Relaxed structures: amorphous SiO2/HfO2 with an oxide layer of 50% B and 50% Ge

Each slab has the added oxide between SiO2 below and HfO2 above. Learned potentials melted, quenched and relaxed it. DFT then relaxed only its middle, for up to 12 steps.

A slab (B4Ge4Hf24O110Si24), relaxed in r2SCAN:
166
Lattice="10.5 0 0 0 10.5 0 0 0 29" pbc="T T F"
O 7.79 6.24 5.299
O 10.41 6.859 5.289
O 4.939 6.402 5.351
O 6.233 4.165 5.524
O 9.533 4.225 5.629
O 2.525 7.428 5.674
O 0.733 9.463 5.66
O 2.498 0.951 5.839
O 10.414 1.648 5.946
O 7.831 2.153 5.921
Si 6.339 5.727 5.854
Si 9.263 5.832 5.882
Si 0.988 7.881 6.01
O 5.089 1.95 6.083
Si 1.001 0.464 6.287
Si 6.422 2.822 6.392
Si 9.294 2.764 6.355
Si 3.802 6.824 6.466
Si 3.625 1.691 6.751
O 2.949 3.075 7.237
O 4.55 7.909 7.431
O 3.467 5.588 7.499
O 6.349 5.993 7.461
O 9.305 6.053 7.506
O 0.857 7.606 7.612
O 1.061 4.887 7.849
O 0.977 0.293 7.893
O 7.126 8.416 7.936
O 3.947 0.714 7.984
O 9.174 3.035 7.979
O 6.599 3.22 7.979
Si 2.572 4.368 8.112
Si 0.24 6.236 8.242
Si 5.906 7.375 8.166
O 9.079 9.995 8.624
O 6.504 0.295 8.729
Si 7.905 3.385 8.956
Si 7.565 9.588 8.955
Si 0.051 10.425 9.145
Si 4.971 0.544 9.193
O 2.686 3.948 9.688
O 8.076 4.834 9.736
O 5.664 7.174 9.749
O 0.317 6.404 9.824
O 0.798 9.291 10.026
O 4.447 9.77 10.037
O 10.367 1.216 10.088
O 4.89 1.841 10.151
O 7.782 2.348 10.196
O 7.427 9.016 10.478
Si 6.435 7.832 11.021
Si 2.359 3.734 11.284
Si 8.158 5.305 11.314
Si 0.525 6.195 11.416
Si 1.154 9.132 11.601
Si 4.202 9.556 11.625
Si 0.086 1.452 11.67
O 1.22 2.626 11.702
O 7.326 6.649 11.654
Si 4.785 1.938 11.767
Si 7.728 2.529 11.813
O 1.784 5.203 11.756
O 9.661 5.484 11.876
O 2.734 8.975 11.885
O 3.748 3.193 12.008
O 0.594 7.68 12.086
O 5.359 8.485 12.062
O 7.587 4.09 12.194
O 4.242 0.513 12.343
O 9.147 1.886 12.345
O 0.553 10.498 12.304
O 6.307 1.964 12.364
O 2.328 0.904 14.699
O 5.891 6.456 14.975
O 10.054 7.59 15.184
O 0.086 1.787 15.347
O 7.619 3.764 15.287
B 0.202 8.808 15.285
O 1.545 8.786 15.36
O 9.932 9.945 15.43
B 1.443 1.417 15.56
B 9.662 0.751 15.696
O 7.436 8.562 15.705
O 4.585 9.014 15.714
Ge 6.501 4.987 15.774
Ge 5.844 7.888 16.055
Hf 2.903 9.946 16.075
Ge 8.687 7.497 16.24
O 8.59 1.208 16.371
O 0.376 4.593 16.457
Hf 9.231 3.396 16.632
O 7.982 5.854 16.613
O 5.122 4.666 16.791
O 1.844 1.203 16.875
O 5.867 7.326 17.749
O 9.235 7.59 17.898
O 7.677 3.088 18.026
O 2.716 6.769 17.986
Hf 1.134 5.445 18.111
O 2.512 9.614 18.076
O 6.65 9.872 18.129
O 10.174 2.208 18.155
O 2.681 4.141 18.308
Hf 4.375 5.595 18.421
Hf 8.01 0.772 18.477
O 9.676 4.815 18.517
O 9.836 10.218 18.451
Hf 1.143 0.741 18.762
Hf 8.007 5.936 18.77
O 6.232 5.172 19.081
O 5.625 1.586 19.23
O 3.27 1.546 19.433
O 0.766 7.262 19.521
B 4.496 0.915 19.571
Hf 2.566 8.234 19.58
Hf 6.191 8.651 19.611
Hf 9.694 8.637 19.735
Hf 6.525 3.287 19.786
O 4.426 7.401 19.812
Hf 9.779 3.251 19.866
Ge 2.626 3.302 19.989
O 7.88 7.437 20.005
O 4.571 10.122 20.116
O 8.183 1.987 20.164
O 1.104 2.164 20.19
O 4.303 4.194 20.164
O 1.159 4.592 20.207
O 7.999 9.896 20.243
O 1.064 9.751 20.255
O 8.158 4.582 20.369
O 2.775 3.405 21.91
O 6.273 3.403 21.91
O 9.774 3.404 21.911
O 2.772 8.654 21.911
O 6.274 8.654 21.913
O 9.774 8.654 21.913
O 2.775 0.679 22.106
O 6.277 0.678 22.105
O 9.774 0.678 22.11
O 2.777 5.929 22.103
O 6.274 5.929 22.106
O 9.775 5.927 22.11
Hf 1.026 4.815 22.394
Hf 4.525 4.815 22.395
Hf 8.023 4.816 22.395
Hf 1.025 10.065 22.398
Hf 4.525 10.066 22.395
Hf 8.024 10.065 22.399
Hf 6.275 2.15 23.493
Hf 2.776 2.151 23.493
Hf 9.775 2.15 23.495
Hf 2.776 7.399 23.493
Hf 6.274 7.4 23.495
Hf 9.776 7.4 23.496
O 1.025 1.002 23.92
O 4.526 1.003 23.92
O 8.024 1.003 23.924
O 1.025 3.442 23.864
O 4.524 3.443 23.866
O 8.021 3.442 23.865
O 1.028 6.25 23.919
O 4.526 6.252 23.922
O 8.023 6.253 23.919
O 1.025 8.69 23.868
O 4.521 8.693 23.865
O 8.024 8.692 23.871

A slab (B4Ge4Hf24O110Si24), relaxed in r2SCAN:
166
Lattice="10.5 0 0 0 10.5 0 0 0 29" pbc="T T F"
O 7.074 5.351 5.324
O 8.519 3.264 5.395
O 4.987 6.878 5.484
O 9.658 9.838 5.516
O 0.181 1.954 5.664
O 0.359 4.674 5.676
O 10.15 7.222 5.687
O 5.812 2.971 5.762
O 3.707 4.437 5.799
O 2.232 6.563 5.754
O 7.643 7.976 5.765
Si 7.146 3.866 5.993
Si 6.57 6.749 5.975
Si 9.993 3.36 6.087
Si 3.713 6.039 6.147
Si 9.18 8.419 6.191
Si 0.029 0.477 6.315
Si 0.732 6.16 6.256
O 3.584 1.677 6.407
Si 4.358 3.107 6.496
O 1.559 10.446 6.524
Si 2.772 0.63 7.366
O 7.267 3.893 7.617
O 6.54 6.491 7.563
O 9.819 3.483 7.698
O 9.779 0.637 7.76
O 3.912 6.239 7.751
O 9.44 8.628 7.811
O 0.684 6.24 7.886
O 3.672 9.899 7.967
O 4.418 3.445 8.066
O 2.139 1.494 8.594
Si 8.556 4.02 8.572
Si 5.299 6.483 8.575
Si 9.726 9.904 8.836
O 8.817 5.601 8.895
O 5.209 7.976 9.212
Si 10.337 6.075 9.272
Si 4.207 9.242 9.35
Si 4.564 3.87 9.586
O 5.466 5.245 9.638
O 8.413 9.935 9.774
O 0.559 10.234 9.776
O 8.261 3.119 9.89
Si 1.527 1.058 10.027
O 4.981 10.436 10.132
O 0.399 4.838 10.152
O 10.349 7.398 10.237
O 2.901 8.72 10.155
O 3.148 4.217 10.267
O 5.065 2.541 10.375
O 0.632 2.256 10.601
O 2.816 0.985 11.043
Si 4.445 1.177 11.022
Si 0.474 3.707 11.299
Si 8.162 10.009 11.373
Si 8.319 2.731 11.454
O 2.843 6.462 11.502
Si 2.825 8.058 11.637
O 8.216 1.121 11.741
Si 2.984 4.887 11.743
Si 10.332 7.891 11.81
O 6.763 9.375 11.838
O 9.389 9.19 12.05
O 9.585 3.49 12.113
O 7.041 3.297 12.326
O 1.631 4.181 12.322
O 1.336 8.338 12.259
O 6.102 6.868 12.421
O 4.14 8.625 12.41
O 5.051 1.16 12.54
O 9.621 6.651 12.63
O 4.238 4.615 12.683
Si 5.756 8.423 12.73
Ge 6.266 2.086 13.367
Hf 5.831 5.311 13.583
B 9.222 6.493 13.927
O 8.065 5.662 14.248
O 6.034 8.767 14.267
O 5.71 3.305 14.525
O 7.096 1.131 14.562
O 3.218 2.129 14.847
O 9.831 7.063 14.964
O 5.261 6.276 15.132
O 0.686 1.089 15.563
B 7.889 5.527 15.657
O 9.666 9.88 15.694
B 0.495 10.269 15.814
Ge 1.935 2.201 16.011
O 3.858 9.017 15.952
Hf 4.772 2.315 16.076
Hf 5.605 8.034 16.064
O 1.438 9.357 16.186
Hf 7.89 0.571 16.295
O 8.007 4.35 16.286
O 1.204 3.723 16.391
O 7.567 6.636 16.429
O 7.323 9.201 16.447
Hf 9.066 8.08 16.571
B 2.72 9.035 16.694
O 4.42 4.001 16.798
O 6.177 1.37 17.341
O 3.018 1.611 17.365
O 9.118 1.424 17.541
O 9.862 6.369 17.814
Hf 0.981 4.818 18.032
O 2.777 8.61 17.984
O 2.901 5.8 18.072
Hf 8.093 4.886 18.235
O 5.718 8.102 18.291
Ge 4.327 4.737 18.386
O 5.997 5.418 18.366
O 9.177 8.89 18.356
O 9.806 3.911 18.775
O 7.484 3.279 19.221
O 1.902 3.571 19.155
Hf 2.674 1.838 19.418
Hf 6.111 1.806 19.423
Hf 9.453 1.962 19.367
O 4.499 3.272 19.372
Ge 6.057 6.923 19.479
Hf 2.545 7.407 19.496
Hf 9.921 7.605 19.573
O 0.804 1.11 19.837
O 7.816 6.397 19.816
O 0.955 6.083 19.863
O 1.011 8.607 19.916
O 4.4 0.777 19.957
O 7.826 0.817 19.976
O 4.412 6.318 20.015
O 2.624 2.046 21.597
O 6.129 2.043 21.597
O 9.627 2.046 21.6
O 2.624 7.297 21.599
O 6.129 7.294 21.594
O 9.63 7.295 21.594
O 2.628 4.768 21.794
O 6.128 4.766 21.787
O 9.628 4.766 21.796
O 2.627 10.019 21.796
O 6.128 10.015 21.79
O 9.627 10.018 21.791
Hf 0.876 0.633 22.083
Hf 4.378 0.631 22.079
Hf 7.878 0.633 22.081
Hf 0.878 5.883 22.083
Hf 4.378 5.882 22.078
Hf 7.878 5.881 22.077
Hf 2.627 3.295 23.183
Hf 6.127 3.296 23.18
Hf 9.627 3.295 23.187
Hf 2.626 8.546 23.184
Hf 6.128 8.544 23.18
Hf 9.627 8.544 23.18
O 0.877 2.001 23.558
O 4.377 1.999 23.552
O 7.878 2 23.556
O 0.878 4.443 23.61
O 4.378 4.441 23.605
O 7.874 4.443 23.607
O 4.379 7.248 23.553
O 7.879 7.25 23.55
O 0.875 7.25 23.557
O 0.874 9.693 23.608
O 4.378 9.69 23.607
O 7.876 9.692 23.608

A slab (B4Ge4Hf24O110Si24), relaxed in r2SCAN:
166
Lattice="10.5 0 0 0 10.5 0 0 0 29" pbc="T T F"
O 1.726 0.815 5.358
O 8.563 4.352 5.412
O 8.873 7.211 5.491
O 9.904 9.843 5.479
O 4.494 1.259 5.557
O 7.326 1.817 5.682
O 9.898 2.016 5.716
O 2.766 3.223 5.739
Si 0.227 0.651 6.02
O 5.592 3.574 5.963
O 6.58 5.995 6.02
Si 2.967 1.622 6.05
Si 8.563 2.838 6.097
Si 8.208 5.837 6.067
Si 5.797 2.002 6.225
O 1.761 5.754 6.244
Si 9.53 8.482 6.307
Si 2.728 4.519 6.693
Si 5.654 4.928 6.828
O 0.451 7.987 6.861
O 4.114 5.325 6.954
Si 1.43 6.865 7.395
O 8.553 8.902 7.52
O 0.432 0.506 7.636
O 2.876 1.287 7.644
O 8.64 5.703 7.638
O 8.455 3.114 7.711
O 5.712 1.647 7.796
O 2.737 7.598 8.025
O 2.188 3.916 8.108
O 6.353 4.644 8.275
Si 7.969 4.474 8.485
Si 1.719 0.686 8.619
O 0.811 6.047 8.647
O 6.681 10.021 8.938
Si 8.082 9.222 9.017
Si 6.046 0.99 9.238
O 2.237 9.832 9.246
Si 1.601 4.806 9.336
Si 2.864 8.389 9.418
O 7.843 7.751 9.723
O 1.366 1.596 9.87
O 4.417 8.397 9.878
O 7.053 1.961 10.031
O 8.343 4.263 9.999
O 9.043 10.003 10.107
O 0.547 3.999 10.219
O 4.827 0.857 10.307
O 2.781 5.268 10.361
O 2.027 7.717 10.641
Si 0.499 2.521 10.836
Si 8.084 2.874 10.815
O 9.466 2.063 10.902
Si 7.689 7.521 11.327
Si 2.652 6.46 11.464
Si 4.759 8.304 11.476
O 6.327 8.278 11.747
Si 9.118 9.891 11.748
O 7.672 6.006 11.807
Si 4.494 0.698 11.899
O 4.099 6.93 12.021
O 8.881 8.314 12.09
O 3.243 1.646 12.232
O 4.151 9.636 12.177
O 1.062 2.439 12.339
O 7.625 3.415 12.265
O 0.048 10.288 12.384
O 7.988 0.252 12.551
O 9.852 4.671 12.689
O 1.735 6.12 12.71
Si 8.249 4.838 12.772
O 5.645 1.178 12.94
B 2.056 1.678 12.874
Si 6.881 0.471 13.722
Ge 0.668 5.198 13.679
O 1.836 0.969 14.042
Ge 0.37 0.016 14.1
O 7.816 5.186 14.272
O 1.554 3.954 14.474
O 5.695 4.274 14.472
B 6.452 5.417 14.489
O 6.442 9.667 14.514
O 6.01 6.652 14.706
O 0.738 8.984 14.824
O 9.537 0.782 14.899
O 7.309 1.603 14.945
O 0.013 6.18 14.929
B 8.611 1.521 15.585
Ge 10.312 7.736 15.611
O 8.623 8.164 15.847
Hf 5.59 3.023 15.937
Hf 6.306 8.214 15.883
O 3.936 1.932 16.054
Hf 2.435 3.54 16.142
O 4.221 4.484 16.624
O 8.844 2.143 16.739
O 4.507 8.301 16.68
O 1.561 2.18 17.301
O 0.178 7.498 17.321
O 1.806 4.884 17.48
O 6.879 6.814 17.487
O 6.989 9.478 17.5
O 6.536 3.03 17.654
O 2.04 9.952 17.724
Hf 3.179 0.981 17.84
B 4.141 7.936 17.948
Hf 8.647 8.143 17.955
O 3.363 6.816 18.194
Ge 3.524 5.045 18.325
Hf 8.699 2.648 18.685
O 3.561 3.1 18.7
O 9.498 9.659 18.728
O 4.921 0.963 18.888
O 10.12 4.097 18.857
Hf 0.651 6.311 19.03
O 4.63 8.674 19.008
O 9.134 6.514 19.079
Hf 1.236 2.984 19.216
O 5.092 4.992 19.24
O 10.216 1.558 19.303
Hf 6.846 6.155 19.306
Hf 6.194 9.899 19.253
Hf 0.81 9.975 19.291
Hf 5.575 2.903 19.411
O 7.31 1.355 19.73
O 1.407 8.068 19.746
O 2.199 1.101 19.755
O 7.475 4.266 19.759
O 2.143 4.873 19.827
O 7.31 8.153 19.804
O 0.884 2.883 21.436
O 6.134 2.883 21.442
O 0.882 6.384 21.438
O 6.131 6.385 21.443
O 0.881 9.883 21.438
O 6.13 9.884 21.443
O 3.413 2.884 21.636
O 8.661 2.884 21.64
O 3.41 6.383 21.637
O 8.659 6.387 21.641
O 3.409 9.884 21.637
O 8.659 9.885 21.64
Hf 2.299 1.134 21.921
Hf 7.548 1.135 21.928
Hf 2.3 4.632 21.921
Hf 7.549 4.635 21.927
Hf 2.297 8.133 21.921
Hf 7.546 8.135 21.93
Hf 4.884 2.882 23.027
Hf 10.136 2.884 23.024
Hf 4.882 6.382 23.027
Hf 10.135 6.384 23.024
Hf 4.881 9.883 23.027
Hf 10.135 9.883 23.024
O 0.93 1.135 23.392
O 3.737 1.135 23.45
O 6.179 1.133 23.4
O 0.931 4.632 23.392
O 6.179 4.633 23.397
O 0.93 8.134 23.395
O 3.737 8.134 23.449
O 6.178 8.134 23.402
O 8.989 1.135 23.453
O 3.738 4.634 23.451
O 8.991 4.636 23.452
O 8.99 8.136 23.453

A slab (B4Ge4Hf24O110Si24), relaxed in r2SCAN:
166
Lattice="10.5 0 0 0 10.5 0 0 0 29" pbc="T T F"
O 9.453 1.031 5.415
O 2.692 1.472 5.427
O 0.976 9.902 5.406
O 3.265 4.152 5.649
O 9.105 8.671 5.613
O 3.424 9.337 5.6
O 4.354 6.725 5.673
O 8.498 3.562 5.796
Si 9.963 10.041 5.926
O 0.69 3.065 6.045
Si 2.359 10.477 6.021
O 5.934 4.643 6.084
O 8.193 6.123 6.14
Si 9.647 2.476 6.209
Si 2.338 2.895 6.177
Si 4.397 5.188 6.287
Si 4.208 8.184 6.42
Si 7.524 4.675 6.524
Si 8.807 7.499 6.746
O 5.645 8.907 6.698
O 9.979 10.101 7.548
O 10.143 7.243 7.609
O 2.252 0.192 7.654
O 2.799 2.696 7.734
O 9.347 2.107 7.772
O 3.351 7.867 7.773
O 7.481 0.161 7.9
O 3.961 5.355 7.856
O 7.769 8.031 7.853
Si 6.704 9.219 7.883
O 7.533 4.379 8.111
Si 9.003 0.622 8.33
Si 2.952 1.328 8.598
Si 3.072 6.487 8.608
O 1.5 6.109 8.741
O 4.458 0.77 8.862
Si 0.229 7.059 9.093
O 5.919 9.054 9.261
Si 7.4 4.35 9.691
O 9.198 0.587 9.924
O 0.718 8.381 9.908
Si 5.083 10.246 9.938
O 2.325 1.519 10.089
O 6.759 5.8 10.111
O 9.611 6.417 10.098
O 3.571 6.797 10.106
O 8.883 3.907 10.241
O 6.326 3.29 10.286
O 6.096 0.571 10.841
O 3.966 9.474 10.773
O 1.219 3.66 10.918
Si 3.758 7.94 11.239
Si 10.124 3.669 11.261
Si 2.397 2.575 11.351
O 3.908 3.2 11.386
Si 9.531 0.68 11.516
Si 0.815 8.637 11.533
Si 6.338 6.228 11.631
Si 5.492 3.378 11.694
Si 9.362 6.451 11.722
O 0.246 10.142 11.822
O 9.887 2.215 11.927
O 5.196 7.375 11.877
O 2.316 8.21 11.982
O 7.821 6.656 12.2
Si 6.598 0.735 12.349
O 5.792 4.855 12.334
O 9.992 4.995 12.259
O 10.271 7.638 12.306
O 8.184 0.405 12.381
O 6.125 2.26 12.713
O 2.079 1.96 12.806
O 5.852 10.103 13.243
O 2.042 5.846 13.314
B 3.121 6.146 14.057
O 3.672 7.422 14.272
Hf 0.611 4.984 14.46
Ge 2.102 1.767 14.592
O 9.069 5.016 14.629
O 3.776 5.079 14.636
B 5.878 9.982 14.596
O 3.778 2.015 15.046
B 4.79 7.635 15.02
O 1.364 0.32 15.147
O 1.177 3.186 15.248
O 5.41 8.838 15.2
O 6.388 0.514 15.349
B 4.883 5.2 15.408
O 7.713 2.719 15.588
O 5.372 6.526 15.686
O 9.166 10.198 15.653
O 1.028 6.205 15.795
O 5.503 4.172 15.943
Ge 8.444 4.287 16.038
Ge 8.284 1.085 16.108
Hf 5.242 2.172 16.3
Hf 0.435 10.108 16.891
O 9.746 1.636 17.157
O 9.83 4.317 17.166
O 4.533 0.568 17.322
O 7.536 5.137 17.285
O 10.067 8.213 17.263
O 2.013 8.558 17.43
O 7.238 1.085 17.588
O 7.338 8.275 17.648
O 1.76 1.219 17.654
Hf 0.978 6.785 17.705
Hf 0.844 2.999 17.77
O 2.045 4.74 17.778
Hf 6.153 6.547 17.895
O 4.856 8.116 17.929
O 4.331 2.913 18.1
Hf 6.001 9.851 18.111
O 4.651 5.552 18.694
O 9.892 10.164 18.792
Ge 3.438 4.332 18.852
Hf 8.886 8.342 18.933
Hf 3.368 1.132 18.987
O 9.912 6.442 19.036
Hf 8.722 1.371 19.108
Hf 8.749 4.716 19.092
Hf 3.234 8.462 19.085
O 10.088 3.025 19.337
O 2.154 6.796 19.45
O 2.316 2.997 19.522
O 7.531 3.082 19.492
O 7.353 6.428 19.517
O 7.472 10.045 19.563
O 2.146 10.083 19.587
O 4.693 10.08 19.563
O 3.378 1.298 21.177
O 8.629 1.297 21.178
O 3.378 4.791 21.174
O 8.627 4.794 21.179
O 3.376 8.296 21.172
O 8.626 8.295 21.177
O 0.85 1.3 21.373
O 6.1 1.292 21.366
O 0.848 4.795 21.37
O 6.099 4.789 21.371
O 0.848 8.296 21.372
O 6.098 8.291 21.369
Hf 1.968 3.048 21.661
Hf 7.218 3.042 21.659
Hf 1.963 6.545 21.656
Hf 7.214 6.541 21.66
Hf 1.964 10.048 21.659
Hf 7.215 10.043 21.659
Hf 4.632 1.291 22.76
Hf 9.881 1.297 22.764
Hf 4.629 4.789 22.76
Hf 9.88 4.794 22.763
Hf 4.627 8.291 22.757
Hf 9.877 8.294 22.762
O 3.337 3.046 23.136
O 8.586 3.045 23.136
O 3.333 6.546 23.128
O 8.582 6.548 23.135
O 3.334 10.043 23.131
O 8.584 10.045 23.134
O 0.529 3.048 23.189
O 5.779 3.038 23.185
O 0.525 6.544 23.185
O 5.774 6.54 23.184
O 0.525 10.047 23.184
O 5.776 10.041 23.181

A slab (B4Ge4Hf24O110Si24), relaxed in r2SCAN:
166
Lattice="10.5 0 0 0 10.5 0 0 0 29" pbc="T T F"
O 9.097 1.572 5.305
O 8.231 4.339 5.394
O 7.171 6.848 5.395
O 8.261 9.441 5.451
O 0.413 10.182 5.694
Si 9.341 0.075 5.956
O 3.192 10.084 6.046
Si 8.939 3.014 6.097
O 5.529 4.785 6.066
Si 7.1 5.345 6.076
Si 7.196 8.347 6.083
O 5.653 8.899 6.101
O 5.599 0.946 6.28
O 2.897 3.779 6.519
O 10.487 3.394 6.608
Si 4.717 10.113 6.666
Si 1.708 10.411 6.678
O 1.726 1.472 7.117
O 7.702 2.66 7.121
Si 4.393 4.19 7.124
Si 1.526 3.075 7.182
Si 6.295 1.896 7.418
O 9.164 0.213 7.574
O 7.541 5.536 7.635
O 7.702 8.119 7.613
O 5.116 2.912 7.82
O 1.435 9.415 7.935
O 4.487 10.1 8.275
O 4.138 5.215 8.357
O 6.744 0.899 8.609
Si 7.386 6.855 8.579
O 1.603 3.578 8.715
Si 8.28 0.438 8.895
O 5.848 6.997 9.078
O 3.069 7.351 9.213
O 0.825 6.023 9.34
Si 4.38 6.394 9.402
Si 1.562 9.809 9.549
O 9.155 1.608 9.571
Si 0.96 4.501 9.861
O 8.298 6.605 9.87
Si 4.487 10.212 9.869
Si 1.628 7.242 10.012
O 0.706 8.554 10.084
O 8.101 9.796 10.064
O 1.086 0.703 10.203
O 9.971 4.019 10.203
O 3.017 9.693 10.264
O 4.638 1.241 10.352
O 5.572 9.308 10.627
Si 9.329 2.651 10.77
O 4.276 5.849 10.934
O 1.997 4.462 11.124
O 7.82 2.935 11.227
Si 7.061 9.394 11.263
Si 8.005 6.489 11.468
O 1.983 6.968 11.57
Si 1.288 1.27 11.738
Si 4.343 1.928 11.782
O 5.178 3.323 11.789
Si 2.906 5.643 11.783
O 2.725 2.027 11.934
O 10.425 2.15 11.891
O 6.979 5.3 11.887
O 7.407 7.943 11.875
Si 6.74 3.708 12.156
O 9.432 6.239 12.215
O 7.029 10.442 12.515
O 1.324 0.148 12.902
O 4.928 1.007 13.005
B 6.132 0.478 13.398
O 3.119 5.621 13.377
O 10.224 8.672 13.37
O 7.027 3.116 13.605
Ge 9.778 7.027 13.733
Si 0.968 9.499 13.95
O 2.209 8.483 14.254
Ge 2.292 6.721 14.484
O 0.607 6.236 14.625
O 8.337 7.112 14.642
O 6.444 0.502 14.768
O 9.349 1.429 14.881
Hf 7.74 2.601 15.356
O 0.526 10.191 15.428
O 3.76 0.035 15.486
O 8.365 4.384 15.602
B 10.161 0.809 15.717
B 4.621 7.007 15.834
O 4.715 8.388 15.81
Ge 5.133 0.996 15.931
O 5.705 6.215 15.857
O 3.317 6.474 15.865
O 5.622 2.694 15.971
Hf 7.73 6.16 16.228
B 3.799 9.33 16.216
O 10.279 1.14 17.051
O 3.057 9.2 17.336
O 7.606 1.725 17.438
O 9.198 7.033 17.405
O 5.014 0.922 17.714
O 1.861 4.44 17.804
O 6.739 7.406 17.85
Hf 0.932 9.885 17.802
O 2.063 1.128 17.93
O 9.882 4.309 17.89
O 7.161 4.668 17.896
O 4.776 4.591 18.036
O 1.223 7.88 17.975
Hf 5.847 2.833 18.128
Hf 0.702 2.735 18.199
Hf 0.412 6.073 18.233
Ge 5.844 5.998 18.511
O 9.553 9.67 18.668
Hf 8.33 0.837 19.16
Hf 8.285 7.905 19.181
Hf 3.17 4.48 19.338
O 4.319 6.532 19.277
Hf 3.032 8.09 19.292
Hf 3.487 0.759 19.352
Hf 8.536 4.318 19.398
O 9.645 2.398 19.474
O 4.322 2.64 19.48
O 9.568 6.175 19.718
O 4.327 9.523 19.654
O 1.752 9.793 19.713
O 7.083 2.692 19.776
O 1.798 2.875 19.843
O 1.84 6.143 19.796
O 7.273 9.674 19.75
O 7.021 6.082 19.886
O 2.979 0.933 21.443
O 8.231 0.941 21.449
O 2.981 4.437 21.444
O 8.232 4.431 21.449
O 2.981 7.935 21.448
O 8.23 7.935 21.448
O 0.452 0.935 21.638
O 5.703 0.936 21.638
O 0.454 4.436 21.64
O 5.703 4.434 21.642
O 0.452 7.936 21.642
O 5.704 7.935 21.643
Hf 1.568 2.686 21.924
Hf 6.821 2.685 21.935
Hf 1.569 6.186 21.93
Hf 6.818 6.184 21.932
Hf 1.568 9.686 21.928
Hf 6.818 9.687 21.93
Hf 4.232 0.934 23.028
Hf 9.484 0.935 23.033
Hf 4.231 4.433 23.03
Hf 9.484 4.434 23.033
Hf 4.233 7.934 23.032
Hf 9.483 7.935 23.032
O 2.938 2.686 23.398
O 8.189 2.688 23.412
O 2.938 6.186 23.405
O 8.189 6.186 23.405
O 2.938 9.689 23.403
O 8.188 9.689 23.403
O 0.132 2.684 23.453
O 5.379 2.683 23.457
O 0.13 6.185 23.456
O 5.379 6.184 23.456
O 0.13 9.685 23.456
O 5.379 9.685 23.454
